Relaxed structures from a DFT study of anatase TiO2 with 1 Sr for Ti and 2 interstitial H in 16 formula units; lowest arrangement found, stress-free

They can include metastable forms, forms that only their symmetry keeps from distorting, and reference structures, such as a clean host or a free molecule. Many lattices were held, and may come from another functional. Learned potentials proposed many of the starting structures, and made any amorphous part.

A crystal, started in the anatase structure (2 H, 32 O, 1 Sr and 15 Ti atoms), loosely relaxed in PBEsol with the lattice free:
50
Lattice="7.586 0.0002 0.0262 0.0003 7.5276 0.0333 0.0338 0.0413 10.0283" pbc="T T T"
Ti 0.064 0.006 0.025
Ti 3.791 0.007 0.064
H 5.692 5.081 0.111
Ti 0.137 3.738 0.234
Ti 3.658 3.737 0.203
O 1.903 3.698 0.405
O 3.975 1.886 0.509
O 7.436 1.881 0.525
O 0.071 5.686 0.542
O 3.751 5.687 0.555
O 0.087 0.02 2.03
O 3.754 0.021 2.071
O 3.849 3.772 2.188
O 7.565 3.77 2.243
Ti 0.011 1.866 2.52
Ti 3.816 1.904 2.541
Ti 0.026 5.681 2.526
Ti 3.788 5.653 2.55
O 1.909 1.89 2.948
O 5.712 1.862 2.901
O 5.709 5.671 2.886
O 1.904 5.661 2.982
O 0.019 1.712 4.499
O 3.771 2.054 4.511
O 3.764 5.478 4.528
O 7.596 5.827 4.546
O 5.183 7.517 4.827
Ti 1.941 1.875 4.938
Ti 5.752 1.915 4.864
Ti 5.748 5.592 4.865
Ti 1.936 5.676 4.97
H 4.209 7.516 4.959
O 5.761 3.753 5.163
O 1.759 3.775 5.438
O 2.126 7.54 5.433
O 5.833 1.521 6.746
O 5.823 5.941 6.768
O 1.935 1.851 6.961
O 1.933 5.697 6.991
Ti 1.905 3.778 7.377
Sr 5.73 3.717 7.58
Ti 1.983 7.551 7.559
Ti 5.771 7.486 7.7
O 0.111 7.52 8.094
O 3.839 7.526 8.087
O 0.389 3.76 8.343
O 3.465 3.763 8.319
O 1.97 0.148 9.588
O 5.753 7.451 9.646
O 5.732 4.152 9.972

A crystal, started in the anatase structure (SrTi15H2O32), loosely relaxed in PBEsol with the lattice free:
{"group": "C2", "cell": {"a": 10.74, "b": 10.731, "c": 9.979, "beta": 90.56}, "sites": [["H", "4c", 0.0868, 0.8381, 0.2402], ["O", "4c", 0.0011, 0.008, 0.1985], ["O", "4c", 0.0066, 0.512, 0.7991], ["O", "4c", 0.0066, 0.2591, 0.2911], ["O", "4c", 0.0234, 0.7742, 0.2588], ["O", "4c", 0.1214, 0.1278, 0.4461], ["O", "4c", 0.1218, 0.3779, 0.9565], ["O", "4c", 0.1231, 0.1327, 0.0447], ["O", "4c", 0.1234, 0.373, 0.5552], ["O", "4c", 0.1244, 0.8784, 0.9699], ["O", "4c", 0.1247, 0.6297, 0.0331], ["O", "4c", 0.1474, 0.8954, 0.5775], ["O", "4c", 0.1483, 0.6006, 0.4228], ["O", "4c", 0.2406, 0.7453, 0.7992], ["O", "4c", 0.2439, 0.2533, 0.8015], ["O", "4c", 0.2454, 0.9978, 0.2904], ["O", "4c", 0.2488, 0.0019, 0.7852], ["Sr", "2b", 0, 0.7458, 0.5], ["Ti", "2a", 0, 0.0069, 0], ["Ti", "2a", 0, 0.5063, 0], ["Ti", "2b", 0, 0.2529, 0.5], ["Ti", "4c", 0.1214, 0.3762, 0.7569], ["Ti", "4c", 0.123, 0.1307, 0.2443], ["Ti", "4c", 0.1342, 0.6165, 0.231], ["Ti", "4c", 0.1342, 0.8837, 0.7704], ["Ti", "4c", 0.2472, 0.9991, 0.4841], ["Ti", "4c", 0.2489, 0.2541, 0.9988]]}

A crystal, started in the anatase structure (SrTi15H2O32), relaxed in PBEsol with the lattice free:
{"group": "C2", "cell": {"a": 10.637, "b": 10.648, "c": 10.082, "beta": 90.44}, "sites": [["H", "4c", 0.1502, 0.1481, 0.7602], ["O", "4c", 0.0046, 0.5018, 0.7386], ["O", "4c", 0.0125, 0.0143, 0.7085], ["O", "4c", 0.0133, 0.7601, 0.1981], ["O", "4c", 0.0164, 0.2573, 0.1977], ["O", "4c", 0.1199, 0.8779, 0.5556], ["O", "4c", 0.1226, 0.8735, 0.9531], ["O", "4c", 0.1239, 0.1204, 0.0439], ["O", "4c", 0.1239, 0.6216, 0.034], ["O", "4c", 0.1248, 0.3732, 0.9623], ["O", "4c", 0.125, 0.1234, 0.4457], ["O", "4c", 0.1414, 0.6508, 0.4176], ["O", "4c", 0.1547, 0.3552, 0.5794], ["O", "4c", 0.2148, 0.2123, 0.7773], ["O", "4c", 0.2368, 0.7377, 0.707], ["O", "4c", 0.2382, 0.9858, 0.1979], ["O", "4c", 0.2417, 0.4819, 0.1981], ["Sr", "2b", 0, 0.4979, 0.5], ["Ti", "2a", 0, 0.2478, 0], ["Ti", "2a", 0, 0.7502, 0], ["Ti", "2b", 0, 0.0052, 0.5], ["Ti", "4c", 0.1196, 0.6208, 0.2299], ["Ti", "4c", 0.123, 0.8757, 0.7544], ["Ti", "4c", 0.1243, 0.1247, 0.2429], ["Ti", "4c", 0.1257, 0.3775, 0.7666], ["Ti", "4c", 0.2447, 0.7492, 0.5136], ["Ti", "4c", 0.2487, 0.9949, 0.9986]]}

A crystal, started in the anatase structure (SrTi15H2O32), relaxed in r2SCAN+rVV10 with the lattice free:
{"group": "C2", "cell": {"a": 10.65, "b": 10.661, "c": 10.063, "beta": 90.29}, "sites": [["H", "4c", 0.1534, 0.1507, 0.7599], ["O", "4c", 0.0073, 0.5037, 0.7397], ["O", "4c", 0.0129, 0.0144, 0.7088], ["O", "4c", 0.014, 0.7612, 0.1983], ["O", "4c", 0.016, 0.2578, 0.1983], ["O", "4c", 0.1198, 0.877, 0.5552], ["O", "4c", 0.1228, 0.8735, 0.9531], ["O", "4c", 0.1236, 0.6214, 0.0334], ["O", "4c", 0.1238, 0.1207, 0.0433], ["O", "4c", 0.1246, 0.3737, 0.9628], ["O", "4c", 0.1251, 0.1226, 0.4459], ["O", "4c", 0.1416, 0.6492, 0.4179], ["O", "4c", 0.1549, 0.3537, 0.5794], ["O", "4c", 0.2168, 0.2135, 0.779], ["O", "4c", 0.2364, 0.7369, 0.7079], ["O", "4c", 0.2367, 0.9848, 0.1979], ["O", "4c", 0.2408, 0.4819, 0.1989], ["Sr", "2b", 0, 0.4957, 0.5], ["Ti", "2a", 0, 0.2484, 0], ["Ti", "2a", 0, 0.7508, 0], ["Ti", "2b", 0, 0.0047, 0.5], ["Ti", "4c", 0.1186, 0.6206, 0.2297], ["Ti", "4c", 0.1231, 0.8758, 0.7542], ["Ti", "4c", 0.1239, 0.1246, 0.2427], ["Ti", "4c", 0.1265, 0.3778, 0.7669], ["Ti", "4c", 0.2442, 0.748, 0.5137], ["Ti", "4c", 0.2487, 0.9951, 0.9983]]}

A crystal, started in the anatase structure (SrTi15H2O32), relaxed in LDA with the lattice free:
{"group": "C2", "cell": {"a": 10.53, "b": 10.547, "c": 10.007, "beta": 90.47}, "sites": [["H", "4c", 0.1454, 0.1437, 0.7553], ["O", "4c", 0.0056, 0.5027, 0.7387], ["O", "4c", 0.0152, 0.762, 0.198], ["O", "4c", 0.0158, 0.0183, 0.7086], ["O", "4c", 0.0185, 0.2598, 0.1977], ["O", "4c", 0.119, 0.878, 0.5557], ["O", "4c", 0.1221, 0.8743, 0.9528], ["O", "4c", 0.1236, 0.1205, 0.044], ["O", "4c", 0.1246, 0.6223, 0.0336], ["O", "4c", 0.1255, 0.3727, 0.9617], ["O", "4c", 0.126, 0.1234, 0.4454], ["O", "4c", 0.1401, 0.6513, 0.4174], ["O", "4c", 0.1554, 0.3561, 0.5788], ["O", "4c", 0.211, 0.2085, 0.775], ["O", "4c", 0.235, 0.7367, 0.7077], ["O", "4c", 0.2365, 0.9844, 0.1981], ["O", "4c", 0.2397, 0.48, 0.1978], ["Sr", "2b", 0, 0.498, 0.5], ["Ti", "2a", 0, 0.2486, 0], ["Ti", "2a", 0, 0.7506, 0], ["Ti", "2b", 0, 0.0061, 0.5], ["Ti", "4c", 0.1208, 0.6206, 0.23], ["Ti", "4c", 0.1225, 0.8756, 0.7548], ["Ti", "4c", 0.1251, 0.125, 0.2426], ["Ti", "4c", 0.1257, 0.3763, 0.7659], ["Ti", "4c", 0.2438, 0.7493, 0.5143], ["Ti", "4c", 0.2486, 0.9953, 0.999]]}
